Relaxed structures from a DFT study of one Mo atom on free-standing pristine monolayer 1H-MoS2, at 6% biaxial tension

They can include metastable forms and reference structures, such as a clean host or a free molecule. Learned potentials proposed many of the starting structures, and made any amorphous part.

A slab (Mo28S54, net moment 4 μB), relaxed in r2SCAN+rVV10:
82
Lattice="15.1323 8.7367 0 -15.1323 8.7367 0 0 0 17" pbc="T T F"
S -6.742 3.892 6.373
S -3.381 3.894 6.382
S -0.001 3.87 6.416
S 3.378 3.901 6.38
S 6.741 3.892 6.371
S -11.792 6.807 6.427
S -8.419 6.801 6.381
S -5.054 6.8 6.368
S -1.686 6.783 6.378
S 1.683 6.785 6.376
S 5.053 6.804 6.366
S 8.415 6.805 6.378
S 11.781 6.802 6.418
S -10.067 9.712 6.383
S -6.718 9.709 6.367
S -3.367 9.695 6.366
S 0 9.688 6.371
S 3.365 9.698 6.367
S 6.716 9.713 6.368
S 10.069 9.716 6.382
S -5.036 12.623 6.376
S -1.691 12.596 6.381
S 1.687 12.598 6.383
S 5.032 12.626 6.381
S -1.686 0.973 6.467
S -13.445 9.707 6.468
S 0.002 15.526 6.468
Mo -3.427 1.978 7.889
Mo 0.006 1.979 7.949
Mo 3.427 1.981 7.885
Mo -8.414 4.857 7.876
Mo -5.064 4.869 7.874
Mo -1.696 4.86 7.892
Mo 1.69 4.866 7.891
Mo 5.064 4.873 7.87
Mo 8.415 4.858 7.873
Mo -10.079 7.77 7.896
Mo -6.727 7.771 7.87
Mo -3.37 7.762 7.869
Mo -0.001 7.756 7.872
Mo 3.368 7.764 7.868
Mo 6.724 7.773 7.869
Mo 10.075 7.774 7.893
Mo -8.383 10.685 7.872
Mo -5.041 10.674 7.868
Mo -1.689 10.65 7.871
Mo 1.687 10.652 7.872
Mo 5.038 10.675 7.871
Mo 8.383 10.686 7.874
Mo -0.003 13.514 7.886
Mo -3.37 13.576 7.892
Mo 3.364 13.579 7.896
Mo -13.431 7.753 7.97
Mo -1.71 16.479 7.951
S -1.779 1.029 9.45
S -6.742 3.892 9.373
S -3.402 3.916 9.383
S 0 3.929 9.41
S 3.399 3.923 9.378
S 6.742 3.893 9.369
S -11.734 6.774 9.42
S -8.397 6.796 9.378
S -5.054 6.805 9.37
S -1.691 6.803 9.375
S 1.688 6.805 9.376
S 5.053 6.807 9.369
S 8.395 6.798 9.375
S 11.73 6.772 9.412
S -10.039 9.725 9.38
S -6.713 9.71 9.37
S -3.369 9.692 9.369
S -0.001 9.687 9.369
S 3.366 9.694 9.37
S 6.711 9.709 9.371
S 10.04 9.724 9.383
S -5.05 12.608 9.376
S -1.698 12.567 9.378
S 1.69 12.566 9.38
S 5.048 12.609 9.379
S 1.783 1.039 9.452
S -0.008 15.408 9.452
Mo 0.001 17.471 10.634

A slab (Mo28S54, net moment 4 μB), relaxed in r2SCAN+rVV10:
82
Lattice="15.1323 8.7367 0 -15.1323 8.7367 0 0 0 17" pbc="T T F"
S -6.712 3.875 6.315
S -3.36 3.88 6.33
S 3.398 3.88 6.33
S -8.386 6.783 6.312
S -5.03 6.787 6.315
S -1.67 6.796 6.321
S 1.709 6.796 6.321
S 5.069 6.786 6.315
S 8.425 6.783 6.312
S -10.054 9.696 6.32
S -6.702 9.696 6.31
S -3.345 9.699 6.31
S 0.02 9.697 6.312
S 3.384 9.699 6.31
S 6.741 9.695 6.31
S 10.092 9.696 6.32
S -8.382 12.611 6.315
S -5.026 12.604 6.31
S -1.662 12.601 6.315
S 1.7 12.601 6.315
S 5.065 12.604 6.31
S -3.35 15.507 6.321
S 0.019 15.502 6.33
S 3.389 15.506 6.32
S 0.019 3.874 6.382
S -13.429 9.694 6.382
S 13.468 9.694 6.382
Mo -5.042 4.851 7.822
Mo -1.698 4.878 7.831
Mo 1.736 4.877 7.832
Mo 5.08 4.851 7.822
Mo -10.057 7.747 7.816
Mo 10.096 7.747 7.816
Mo -6.707 7.757 7.811
Mo -3.352 7.767 7.814
Mo 0.019 7.768 7.816
Mo 3.391 7.767 7.814
Mo 6.746 7.756 7.811
Mo -11.701 10.679 7.831
Mo -8.371 10.668 7.814
Mo -5.025 10.666 7.808
Mo -1.663 10.664 7.811
Mo 1.702 10.664 7.811
Mo 5.063 10.666 7.808
Mo 8.41 10.668 7.814
Mo 11.74 10.68 7.831
Mo -6.703 13.578 7.811
Mo -3.35 13.564 7.814
Mo 0.02 13.56 7.822
Mo 3.389 13.564 7.814
Mo 6.742 13.578 7.811
Mo -1.675 16.442 7.831
Mo 1.714 16.442 7.831
Mo 0.019 1.93 7.882
S -3.374 3.889 9.32
S 3.412 3.888 9.32
S -8.382 6.78 9.311
S -5.035 6.795 9.313
S -1.676 6.819 9.316
S 1.714 6.819 9.316
S 5.073 6.795 9.313
S 8.421 6.78 9.311
S -10.031 9.689 9.315
S -6.697 9.696 9.31
S -3.348 9.703 9.31
S 0.019 9.702 9.312
S 3.387 9.703 9.31
S 6.736 9.696 9.31
S 10.07 9.689 9.316
S -8.372 12.61 9.313
S -5.029 12.6 9.31
S -1.667 12.594 9.313
S 1.706 12.594 9.313
S 5.067 12.6 9.31
S 8.411 12.61 9.313
S -3.368 15.491 9.316
S 0.019 15.486 9.32
S 3.407 15.491 9.315
S 0.019 3.962 9.366
S -13.353 9.65 9.366
S 13.391 9.65 9.366
Mo 0.019 1.929 10.69

A slab (Mo28S54, net moment 2 μB), relaxed in r2SCAN+rVV10:
82
Lattice="15.1323 8.7367 0 -15.1323 8.7367 0 0 0 17" pbc="T T F"
S -1.682 1.306 6.893
S 11.478 6.627 6.894
S 0.289 15.363 6.896
S 1.716 0.991 7.016
S -6.732 3.896 6.999
S 3.366 3.896 6.998
S 6.701 3.869 6.997
S -3.399 3.971 6.998
S 0.034 3.971 6.998
S -11.678 6.781 7.001
S -8.382 6.785 6.993
S -5.05 6.824 6.992
S -1.682 6.823 6.997
S 1.685 6.824 6.992
S 5.016 6.785 6.992
S 8.312 6.781 6.999
S -10.076 9.704 6.999
S -6.749 9.689 6.993
S -3.373 9.697 7
S 0.008 9.698 7.001
S 3.384 9.69 6.994
S 6.71 9.705 6.999
S 10.051 9.728 7.015
S -5.104 12.546 7
S 1.739 12.546 7.002
S -1.682 12.578 7.017
S 5.066 12.606 6.998
Mo 13.45 7.766 7.422
Mo 3.384 1.954 8.5
Mo -3.427 2.059 8.499
Mo 0.062 2.059 8.499
Mo 8.36 4.827 8.5
Mo -8.396 4.853 8.501
Mo -5.064 4.907 8.5
Mo -1.683 4.906 8.499
Mo 1.699 4.907 8.5
Mo 5.031 4.852 8.5
Mo -13.319 7.762 8.501
Mo -10.035 7.755 8.501
Mo -6.727 7.766 8.501
Mo -3.369 7.777 8.501
Mo 0.004 7.777 8.501
Mo 3.362 7.766 8.501
Mo 6.67 7.755 8.5
Mo 9.954 7.762 8.499
Mo -5.082 10.636 8.501
Mo 1.717 10.636 8.503
Mo -8.415 10.668 8.501
Mo -1.683 10.652 8.502
Mo 5.05 10.668 8.502
Mo 8.383 10.691 8.5
Mo -3.434 13.477 8.501
Mo 0.069 13.477 8.502
Mo 3.407 13.564 8.502
Mo 13.45 7.767 9.579
S 1.716 0.992 9.984
S -6.73 3.896 10.002
S 3.365 3.896 10.001
S 6.701 3.87 10.004
S -3.398 3.97 10
S 0.033 3.97 10
S -11.678 6.782 10.002
S -8.381 6.785 10.01
S -5.05 6.823 10.009
S -1.683 6.822 10.004
S 1.685 6.823 10.009
S 5.016 6.785 10.009
S 8.313 6.781 10.001
S -10.076 9.705 10.002
S -6.749 9.689 10.009
S -3.374 9.697 10.003
S 0.008 9.697 10.003
S 3.384 9.689 10.01
S 6.711 9.704 10.002
S 10.052 9.728 9.983
S -5.104 12.546 10.001
S 1.738 12.546 10.003
S -1.683 12.578 9.986
S 5.067 12.606 10.006
S -1.683 1.307 10.105
S 11.478 6.628 10.106
S 0.289 15.365 10.107

A slab (Mo28S54, net moment 2 μB), relaxed in r2SCAN+rVV10:
82
Lattice="15.1323 8.7367 0 -15.1323 8.7367 0 0 0 17" pbc="T T F"
S 11.26 6.56 6.624
S -1.635 1.22 6.803
S 8.12 6.702 6.792
S -6.654 3.911 6.887
S 3.31 3.865 6.94
S -3.325 3.995 6.919
S -8.312 6.786 6.907
S -4.971 6.84 6.947
S 4.92 6.756 6.882
S -10.073 9.683 6.936
S -6.707 9.684 6.931
S 3.364 9.689 6.912
S 6.709 9.699 6.854
S 10.121 9.74 6.851
S -5.153 12.52 6.886
S -8.503 12.554 6.887
S 5.128 12.605 6.903
S 0.017 3.957 6.958
S -11.665 6.765 6.977
S 1.626 6.824 6.95
S -1.666 6.853 6.983
S -13.4 9.645 7.008
S -3.289 9.764 6.993
S -0.029 9.763 7
S 1.792 12.606 6.965
S -1.595 12.706 7.1
S -0.142 15.625 7.519
Mo 12.508 8.088 7.843
Mo 9.77 7.684 8.235
Mo 8.416 10.678 8.34
Mo 0.078 2.023 8.442
Mo -3.329 2.066 8.376
Mo -8.319 4.841 8.4
Mo 4.986 4.831 8.408
Mo 8.274 4.804 8.369
Mo -4.993 4.887 8.433
Mo -9.961 7.735 8.434
Mo 6.598 7.734 8.352
Mo -6.67 7.76 8.433
Mo 3.327 7.756 8.421
Mo -8.412 10.653 8.422
Mo -5.057 10.666 8.442
Mo 5.084 10.655 8.385
Mo -3.578 13.57 8.405
Mo -1.672 4.907 8.475
Mo 1.668 4.891 8.459
Mo -3.33 7.814 8.486
Mo -0.003 7.808 8.489
Mo -11.74 10.672 8.457
Mo 1.744 10.657 8.454
Mo -1.659 10.757 8.53
Mo 3.505 13.538 8.452
Mo -13.189 7.738 8.596
Mo 0.291 13.499 8.633
Mo -1.452 15.478 9.514
S 8.211 6.758 9.848
S 11.322 6.76 9.816
S 13.479 9.498 9.775
S 10.062 9.674 9.781
S 3.355 3.886 9.942
S 6.661 3.857 9.909
S -8.299 6.76 9.929
S 4.982 6.775 9.904
S -10.041 9.686 9.937
S -6.724 9.693 9.936
S 3.427 9.674 9.92
S 6.748 9.682 9.855
S -5.182 12.596 9.914
S 5.179 12.565 9.914
S 8.462 12.581 9.889
S 1.739 1.009 9.984
S -3.347 3.915 9.961
S 0.007 3.923 9.97
S -11.485 6.736 9.992
S -5.01 6.812 9.955
S -1.67 6.835 9.991
S 1.679 6.823 9.965
S -3.351 9.767 9.983
S 0.027 9.756 9.986
S 1.934 12.474 10.02
S -1.707 12.991 10.044
S 0.713 15.273 10.376

A slab (Mo28S54, net moment 2 μB), relaxed in r2SCAN+rVV10:
82
Lattice="15.1323 8.7367 0 -15.1323 8.7367 0 0 0 17" pbc="T T F"
S -3.32 4.169 6.931
S 8.203 6.65 6.934
S -5.256 12.489 6.934
S 1.967 12.486 6.931
S -1.728 1.225 6.997
S -6.63 3.849 7.001
S 3.306 3.853 6.999
S 0.008 4.007 6.994
S -8.348 6.746 6.992
S 4.994 6.745 6.994
S 1.684 6.843 6.993
S -5.022 6.876 6.993
S -1.646 6.939 6.988
S -10.126 9.646 6.999
S -13.489 9.667 7.023
S -6.778 9.661 6.993
S 3.46 9.659 6.994
S 6.814 9.665 7.003
S -3.339 9.779 7.002
S 0.034 9.78 7.001
S -8.532 12.529 6.989
S 5.201 12.55 6.988
S 0.212 15.338 6.997
S -3.59 15.383 6.976
S 3.49 15.45 6.994
S 10.252 9.622 7.053
S -1.658 12.777 7.052
Mo 0.011 2.088 8.5
Mo -3.293 2.393 8.5
Mo -8.301 4.808 8.5
Mo 4.972 4.802 8.5
Mo 1.674 4.915 8.499
Mo -4.997 4.954 8.5
Mo -1.662 5.036 8.5
Mo 9.758 7.516 8.501
Mo -10.023 7.702 8.499
Mo 3.374 7.748 8.499
Mo 6.675 7.695 8.5
Mo -6.719 7.757 8.499
Mo -3.338 7.857 8.499
Mo 0.03 7.853 8.499
Mo 12.115 8.569 8.5
Mo -11.803 10.64 8.5
Mo -8.472 10.613 8.499
Mo -5.114 10.642 8.499
Mo 1.808 10.641 8.5
Mo 5.151 10.626 8.5
Mo 8.497 10.645 8.5
Mo -1.648 10.746 8.499
Mo -3.728 13.403 8.5
Mo 0.442 13.398 8.5
Mo -6.881 13.482 8.5
Mo 3.546 13.488 8.5
Mo -1.638 14.916 8.5
Mo 1.83 16.411 8.5
S 10.251 9.623 9.948
S -1.657 12.777 9.947
S -1.727 1.225 10.004
S -6.63 3.849 9.998
S 3.306 3.853 10
S 0.008 4.008 10.006
S -8.347 6.746 10.006
S 4.994 6.745 10.006
S 1.684 6.843 10.006
S -5.021 6.876 10.005
S -1.647 6.939 10.011
S -10.126 9.645 10
S -13.489 9.667 9.977
S -6.778 9.661 10.005
S 3.46 9.659 10.005
S 6.814 9.665 9.997
S -3.339 9.778 9.996
S 0.034 9.78 9.998
S -8.532 12.528 10.01
S 5.202 12.55 10.011
S 0.213 15.337 10.003
S -3.59 15.382 10.025
S 3.491 15.45 10.006
S -3.32 4.17 10.069
S 8.202 6.649 10.066
S -5.256 12.488 10.066
S 1.967 12.486 10.069

A slab (Mo28S54, net moment 2 μB), relaxed in r2SCAN+rVV10:
82
Lattice="15.1323 8.7367 0 -15.1323 8.7367 0 0 0 17" pbc="T T F"
S -3.814 15.189 6.622
S -5.261 12.397 6.792
S 0.245 15.428 6.805
S 3.356 3.889 6.937
S 8.274 6.731 6.886
S -5.052 6.785 6.913
S 5.041 6.804 6.931
S -1.645 6.855 6.905
S 1.728 6.862 6.908
S -6.814 9.599 6.882
S -10.124 9.651 6.94
S -3.371 9.677 6.854
S 0.068 9.735 6.887
S 3.446 9.729 6.947
S -8.504 12.55 6.887
S -1.629 12.61 6.85
S 1.804 12.577 6.919
S 1.66 1.026 7.009
S -3.312 3.965 6.966
S 0.034 3.97 6.978
S -8.402 6.714 6.95
S -11.69 6.753 6.958
S 6.82 9.723 6.994
S 8.448 12.547 7.001
S 5.109 12.584 6.983
S 10.216 9.72 7.1
S 13.47 9.517 7.523
Mo -1.869 15.51 7.844
Mo -3.586 13.336 8.233
Mo -1.67 10.666 8.34
Mo 5.027 4.842 8.423
Mo 1.726 4.961 8.435
Mo 9.972 7.569 8.404
Mo -6.745 7.72 8.421
Mo 6.717 7.742 8.442
Mo -13.334 7.773 8.443
Mo -3.356 7.793 8.386
Mo 0.04 7.828 8.401
Mo 3.393 7.797 8.433
Mo -8.449 10.619 8.409
Mo -5.128 10.564 8.352
Mo 1.743 10.686 8.433
Mo -6.827 13.48 8.368
Mo 0.131 13.538 8.376
Mo 3.379 1.95 8.457
Mo -5.024 4.899 8.455
Mo -1.648 4.984 8.454
Mo -10.055 7.716 8.459
Mo 8.495 10.638 8.531
Mo 5.109 10.663 8.486
Mo 6.767 13.547 8.489
Mo 3.421 13.552 8.475
Mo -3.289 2.219 8.635
Mo 0.115 2.165 8.598
Mo 12.688 8.458 9.519
S -5.167 12.449 9.847
S -1.717 12.593 9.78
S -3.608 15.141 9.813
S -0.159 15.643 9.776
S 3.376 3.915 9.937
S 8.326 6.668 9.914
S -5.034 6.848 9.92
S 5.041 6.784 9.936
S -1.654 6.92 9.915
S 1.713 6.888 9.93
S -6.767 9.644 9.904
S -10.082 9.679 9.942
S -3.366 9.72 9.855
S 0.001 9.755 9.89
S -8.454 12.557 9.909
S -6.664 3.862 9.986
S 0.099 4.141 9.994
S -3.356 4.155 10.022
S -8.377 6.759 9.965
S 10.405 9.477 10.045
S -13.382 9.718 9.985
S 3.401 9.709 9.955
S 6.791 9.668 9.983
S 1.723 12.598 9.961
S 5.092 12.59 9.991
S 3.408 15.498 9.97
S -1.54 1.7 10.378

A slab (Mo28S54, net moment 2 μB), relaxed in r2SCAN+rVV10:
82
Lattice="15.1323 8.7367 0 -15.1323 8.7367 0 0 0 17" pbc="T T F"
S -1.654 1.525 6.686
S -3.834 15.221 6.685
S -6.698 3.895 6.944
S -3.372 4.139 6.911
S 8.175 6.666 6.911
S 6.723 9.668 6.944
S 10.151 9.665 6.884
S 3.347 3.846 7.028
S 0.052 3.994 7.011
S 4.977 6.743 6.992
S -8.37 6.781 6.994
S 1.681 6.814 7.014
S -5.038 6.871 6.992
S -1.658 6.879 7.004
S -10.095 9.673 7.03
S -6.747 9.69 7.014
S -3.344 9.73 7.027
S 0.021 9.72 7.03
S 3.388 9.673 6.994
S -8.473 12.549 7.004
S -5.12 12.51 7.011
S 5.085 12.59 6.986
S -13.426 9.643 7.082
S -1.618 12.621 7.081
S 1.74 12.585 7.06
S 3.417 15.49 7.06
S -0.001 15.526 7.322
Mo 12.482 8.318 7.542
Mo -3.351 2.217 8.329
Mo 9.851 7.609 8.329
Mo 8.439 10.653 8.399
Mo 0.038 2.046 8.475
Mo -8.36 4.826 8.474
Mo 5.012 4.814 8.516
Mo -5.041 4.927 8.467
Mo 1.7 4.892 8.524
Mo -1.678 4.958 8.494
Mo -10.02 7.727 8.524
Mo 3.36 7.748 8.51
Mo 6.659 7.718 8.467
Mo -6.717 7.768 8.509
Mo -3.349 7.804 8.516
Mo 0.016 7.793 8.526
Mo -11.761 10.65 8.548
Mo -8.428 10.642 8.526
Mo -5.072 10.634 8.523
Mo 1.744 10.629 8.524
Mo 5.087 10.642 8.474
Mo -1.658 10.676 8.547
Mo -6.819 13.526 8.494
Mo -3.44 13.497 8.475
Mo 3.456 13.53 8.535
Mo -13.297 7.69 8.658
Mo 0.138 13.486 8.657
Mo -1.315 16.284 9.175
S -1.719 1.113 9.8
S 11.621 6.746 9.804
S 10.138 9.673 9.798
S 6.785 9.683 9.94
S 8.452 12.571 9.94
S 3.355 3.87 10.033
S -3.375 3.996 9.977
S 0.005 3.951 9.999
S -8.345 6.745 10.008
S 8.298 6.739 9.977
S -5.037 6.823 10.005
S -1.672 6.848 10.025
S 1.69 6.815 10.032
S 5.018 6.766 10.006
S -10.075 9.668 10.037
S -6.743 9.681 10.031
S -3.36 9.712 10.032
S 0.035 9.706 10.037
S 3.432 9.67 10.008
S -8.453 12.575 10.025
S -5.105 12.572 9.999
S -1.702 12.593 10.05
S 5.142 12.557 9.999
S 1.688 0.993 10.051
S -11.577 6.721 10.07
S 1.837 12.48 10.07
S 0.489 15.242 10.315
